Relaxed surfaces of ZnGa2GeAs4 (I-42m)

Miller indices refer to the conventional cell with roughly a = 5.7 Å, c = 11.2 Å. A slab's termination, or an adsorbate's site, needn't be the most stable one. Unless it was free, the lattice is the bulk crystal's, which may come from another functional.

A (110) slab (12 As, 6 Ga, 3 Ge and 3 Zn atoms), relaxed in r2SCAN+rVV10 with the first 8 atoms held:
24
Lattice="6.8866 0 0 -2.2511 6.5083 0 0 0 23.9319" pbc="T T F"
Ga 3.443 0 10.969
As 3.454 2.445 10.965
Ga -1.126 3.254 10.969
As -1.115 5.699 10.973
Ge 0 0 12.967
As 0.02 2.433 12.967
Zn 2.318 3.254 12.967
As 2.343 5.694 12.967
As -1.241 5.789 6.594
As 3.319 2.541 6.86
Ga 3.067 0.151 7.413
Ga 5.495 3.56 7.413
Zn -2.142 6.431 8.828
As 0.029 2.389 8.977
Ge 2.304 3.264 8.956
As 2.387 5.7 8.977
As -1.104 5.691 14.947
As 3.487 2.421 14.984
Ga -1.084 3.244 15.02
Ga 1.215 6.473 15.02
Zn 6.551 0.239 16.531
Ge 1.997 3.483 16.518
As -0.09 2.573 17.179
As 2.174 5.752 17.179

A (102) slab (24 As, 12 Ga, 6 Ge and 6 Zn atoms), relaxed in r2SCAN+rVV10:
48
Lattice="5.65 0 0 0 15.9232 0 0 0 23.9062" pbc="T T F"
As 4.107 2.018 6.648
As 4.235 5.999 6.67
As 4.206 9.895 6.811
As 4.093 13.885 6.785
Zn 5.3 0.022 7.342
Ga 5.314 3.932 7.396
Ge 5.359 7.902 7.472
Ga 5.361 11.956 7.473
Ga 2.991 1.947 8.813
Zn 2.955 5.93 8.839
Ga 2.888 9.937 8.929
Ge 2.926 13.943 8.906
As 1.499 15.914 8.926
As 1.528 3.946 8.965
As 1.519 7.911 9.025
As 1.523 11.945 9.04
As 4.316 1.966 10.909
As 4.333 5.921 10.891
As 4.316 9.92 10.937
As 4.308 13.912 10.935
Ge 0.107 3.936 10.966
Ga 0.076 7.925 11.042
Zn 0.073 11.923 11.025
Ga 0.104 15.897 10.954
Zn 2.898 1.938 12.882
Ga 2.901 5.936 12.864
Ge 2.932 9.924 12.94
As 1.49 3.94 12.969
As 1.508 7.94 13.015
As 1.491 11.895 12.997
Ga 2.929 13.887 12.953
As 1.483 15.871 12.971
As 4.348 1.916 14.866
As 4.344 5.95 14.882
As 4.353 9.915 14.942
Ga 0.063 3.924 14.978
As 4.324 13.87 14.98
Ge 0.101 15.84 15
Zn 0.13 7.931 15.067
Ga 0.166 11.914 15.093
Ga 2.536 1.905 16.433
Ge 2.534 5.959 16.435
Ga 2.489 9.929 16.51
Zn 2.475 13.839 16.565
As 1.381 3.965 17.095
As 1.268 15.899 17.121
As 1.41 7.862 17.237
As 1.282 11.843 17.258

A (211) slab (20 As, 10 Ga, 5 Ge and 5 Zn atoms), relaxed in r2SCAN+rVV10 with the first 14 atoms held:
40
Lattice="6.8866 0 0 -0.0666 10.5483 0 0 0 25.9517" pbc="T T F"
As 2.272 2.258 10.979
Ga 3.377 8.279 11.284
As 1.07 9.029 11.587
Ge 2.251 4.51 11.9
As 6.845 5.264 12.209
Ga 1.126 0.742 12.516
As 5.705 1.489 12.826
Zn 6.82 7.522 13.133
As 4.523 8.282 13.444
Ga 5.694 3.754 13.749
As 3.387 4.504 14.052
Ge 4.502 10.534 14.365
As 2.276 0.739 14.674
Ga 3.377 6.765 14.981
As 2.14 3.739 7.098
Ge 3.993 2.465 7.708
As 0.926 10.522 7.681
Ga 3.334 0.081 8.115
As 6.699 6.836 8.227
Zn 1.935 5.724 8.485
Ga 1.081 2.205 8.759
As 5.738 3.106 9.18
Ge 0.091 8.954 9.359
As 4.67 9.738 9.814
Ga 5.78 5.423 9.987
As 3.419 6.02 10.365
Zn 4.59 1.502 10.691
As 1.092 7.562 15.174
Zn 2.367 2.963 15.718
As 0.039 3.793 15.923
Ga 1.124 9.709 16.328
As 5.686 0.059 16.553
Ge 0.07 6.103 16.774
Ga 5.264 2.454 17.059
As 4.677 6.834 17.094
Zn 4.027 9.115 17.649
As 3.187 2.896 18.091
Ga 3.145 5.287 18.089
As 1.848 9.109 18.614
As 1.266 6.661 18.86

A (103) slab (32 As, 16 Ga, 8 Ge and 8 Zn atoms), relaxed in r2SCAN+rVV10:
64
Lattice="5.65 0 0 0 20.3264 0 0 0 26.4135" pbc="T T F"
As 4.228 5.033 7.115
Ge 4.965 2.745 7.529
As 2.16 14.475 7.722
As 3.941 8.98 7.891
As 1.374 18.803 7.912
Ga 5.277 6.957 8.147
Ga 2.691 16.779 8.364
Zn 2.61 0.405 8.72
As 1.466 2.62 8.696
Zn 5.13 10.853 8.813
As 4.027 13.147 8.91
Ga 2.822 4.637 9.103
Ga 0.265 14.657 9.415
As 1.446 6.616 9.668
As 4.551 16.665 9.863
Ge 2.782 8.638 10
Ge 0.202 18.682 10.049
As 4.372 0.28 10.392
As 1.365 10.62 10.434
Ga 0.082 2.295 10.74
Ga 2.895 12.515 10.985
As 4.258 4.252 11.086
As 1.474 14.394 11.501
Zn 5.611 6.223 11.578
Zn 2.98 16.316 11.749
As 4.199 8.195 11.976
As 1.57 18.294 12.041
Ga 0.024 10.095 12.441
Ga 2.987 20.246 12.399
As 1.51 1.877 12.682
As 4.264 12.025 12.936
Ge 2.858 3.863 13.028
Ge 0.033 13.972 13.385
As 1.439 5.81 13.477
As 4.335 15.958 13.732
Ga 2.849 7.74 13.972
Ga 0.162 17.916 14.014
As 1.374 9.64 14.437
As 4.395 19.867 14.372
Zn 0.155 1.519 14.665
Zn 2.786 11.612 14.836
As 4.299 3.441 14.912
As 1.433 13.583 15.328
Ga 0.07 5.32 15.429
Ga 2.907 15.54 15.674
As 4.19 7.215 15.979
As 1.547 17.555 16.022
Ge 5.607 9.197 16.414
Ge 3.027 19.48 16.364
As 1.726 1.171 16.55
As 4.271 11.219 16.745
Ga 3.09 3.178 16.998
Ga 5.647 13.198 17.31
As 1.202 4.688 17.504
Zn 2.305 6.982 17.6
As 4.291 15.215 17.717
Zn 5.435 17.43 17.693
Ga 5.516 1.057 18.05
Ga 2.452 10.878 18.267
As 1.116 8.855 18.523
As 4.199 19.358 18.502
As 4.985 3.36 18.691
Ge 2.14 15.09 18.885
As 1.403 12.802 19.299
